Relaxed crystal structures

Ag2HgSnS4 (I-42m), relaxed in r2SCAN+rVV10:
{"group": "I-42m", "cell": {"a": 5.72, "c": 11.885}, "sites": [["Hg", "2a", 0, 0, 0], ["Sn", "2b", 0, 0, 0.5], ["Ag", "4d", 0, 0.5, 0.25], ["S", "8i", 0.2615, 0.2615, 0.1228]]}

Li2SnS3 (C2/m), relaxed in r2SCAN+rVV10:
{"group": "C2/m", "cell": {"a": 6.395, "b": 11.07, "c": 6.459, "beta": 109.24}, "sites": [["Sn", "4g", 0, 0.1664, 0], ["Li", "2b", 0, 0.5, 0], ["Li", "2c", 0, 0, 0.5], ["Li", "4h", 0, 0.671, 0.5], ["S", "4i", 0.2317, 0, 0.2435], ["S", "8j", 0.2532, 0.3264, 0.2401]]}

Li2Sn2S3 (R-3m), relaxed in r2SCAN+rVV10:
{"group": "R-3m", "cell": {"a": 4.083, "c": 30.263}, "sites": [["S", "3a", 0, 0, 0], ["S", "6c", 0, 0, 0.2199], ["Sn", "6c", 0, 0, 0.3889], ["Li", "6c", 0, 0, 0.1386]]}

Cs2Sn2S3 (I213), relaxed in r2SCAN:
{"group": "I2_13", "cell": {"a": 10.473}, "sites": [["Cs", "8a", 0.2343, 0.2343, 0.2343], ["Sn", "8a", 1.01, 1.01, 1.01], ["S", "12b", 0.9696, 0, 0.25]]}

K2Sn2Se3 (I213), relaxed in r2SCAN:
{"group": "I2_13", "cell": {"a": 10.063}, "sites": [["K", "8a", 0.2083, 0.2083, 0.2083], ["Sn", "8a", 0.9888, 0.9888, 0.9888], ["Se", "12b", 0.9283, 0, 0.25]]}

Na2Sn2S3 (I213), relaxed in r2SCAN:
{"group": "I2_13", "cell": {"a": 8.894}, "sites": [["Na", "8a", 0.1997, 0.1997, 0.1997], ["Sn", "8a", 0.9677, 0.9677, 0.9677], ["S", "12b", 0.9089, 0, 0.25]]}

Na2Sn2S3 (I213), relaxed in r2SCAN+rVV10:
{"group": "I2_13", "cell": {"a": 8.783}, "sites": [["Na", "8a", 0.1968, 0.1968, 0.1968], ["Sn", "8a", 0.9637, 0.9637, 0.9637], ["S", "12b", 0.9055, 0, 0.25]]}

CsKSn2S3 (R32), relaxed in r2SCAN+rVV10:
{"group": "R32", "cell": {"a": 7.498, "c": 15.391}, "sites": [["Cs", "3a", 0, 0, 0], ["K", "3b", 0, 0, 0.5], ["Sn", "6c", 0, 0, 0.2505], ["S", "9d", 0.4735, 0, 0]]}

Na2Sn2S3 (Cm), relaxed in r2SCAN:
{"group": "Cm", "cell": {"a": 6.932, "b": 11.855, "c": 9.087, "beta": 102.33}, "sites": [["Na", "2a", 0, 0, 0], ["Na", "2a", 0.2507, 0, 0.652], ["Na", "4b", 0.0336, 0.3391, 0.0017], ["Sn", "4b", 0.2356, 0.336, 0.6285], ["Sn", "4b", 0.2949, 0.1603, 0.3424], ["S", "2a", 0.3694, 0, 0.1731], ["S", "2a", 0.6461, 0, 0.7958], ["S", "4b", 0.0996, 0.1832, 0.7791], ["S", "4b", 0.4316, 0.3152, 0.2036]]}

Na2SnGeS3 (Cm), relaxed in r2SCAN:
{"group": "Cm", "cell": {"a": 6.779, "b": 11.574, "c": 8.825, "beta": 103.54}, "sites": [["Na", "2a", 0, 0, 0], ["Na", "2a", 0.2307, 0, 0.6234], ["Na", "4b", 0.021, 0.3413, 0.0018], ["Sn", "4b", 0.224, 0.335, 0.6199], ["Ge", "4b", 0.2995, 0.1653, 0.3487], ["S", "2a", 0.3666, 0, 0.2017], ["S", "2a", 0.6317, 0, 0.7929], ["S", "4b", 0.0987, 0.1789, 0.7805], ["S", "4b", 0.4403, 0.31, 0.2212]]}

K3NaSn4S6 (Cm), relaxed in r2SCAN+rVV10:
{"group": "Cm", "cell": {"a": 7.039, "b": 12.025, "c": 9.574, "beta": 103.41}, "sites": [["K", "2a", 0, 0, 0], ["Na", "2a", 0.2265, 0, 0.6332], ["K", "4b", 0.0183, 0.3412, 0.0005], ["Sn", "4b", 0.2211, 0.3341, 0.6206], ["Sn", "4b", 0.2995, 0.1639, 0.3604], ["S", "2a", 0.3863, 0, 0.2147], ["S", "2a", 0.6235, 0, 0.7675], ["S", "4b", 0.0908, 0.1806, 0.7627], ["S", "4b", 0.4333, 0.3176, 0.2305]]}

Na2Sn2S3 (Cm), relaxed in r2SCAN+rVV10:
{"group": "Cm", "cell": {"a": 6.881, "b": 11.762, "c": 8.978, "beta": 102.79}, "sites": [["Na", "2a", 0, 0, 0], ["Na", "2a", 0.2448, 0, 0.6473], ["Na", "4b", 0.0276, 0.3385, 0.0011], ["Sn", "4b", 0.2329, 0.3366, 0.6265], ["Sn", "4b", 0.2946, 0.1604, 0.346], ["S", "2a", 0.3732, 0, 0.1759], ["S", "2a", 0.6419, 0, 0.796], ["S", "4b", 0.1003, 0.1824, 0.7804], ["S", "4b", 0.4272, 0.3175, 0.2058]]}
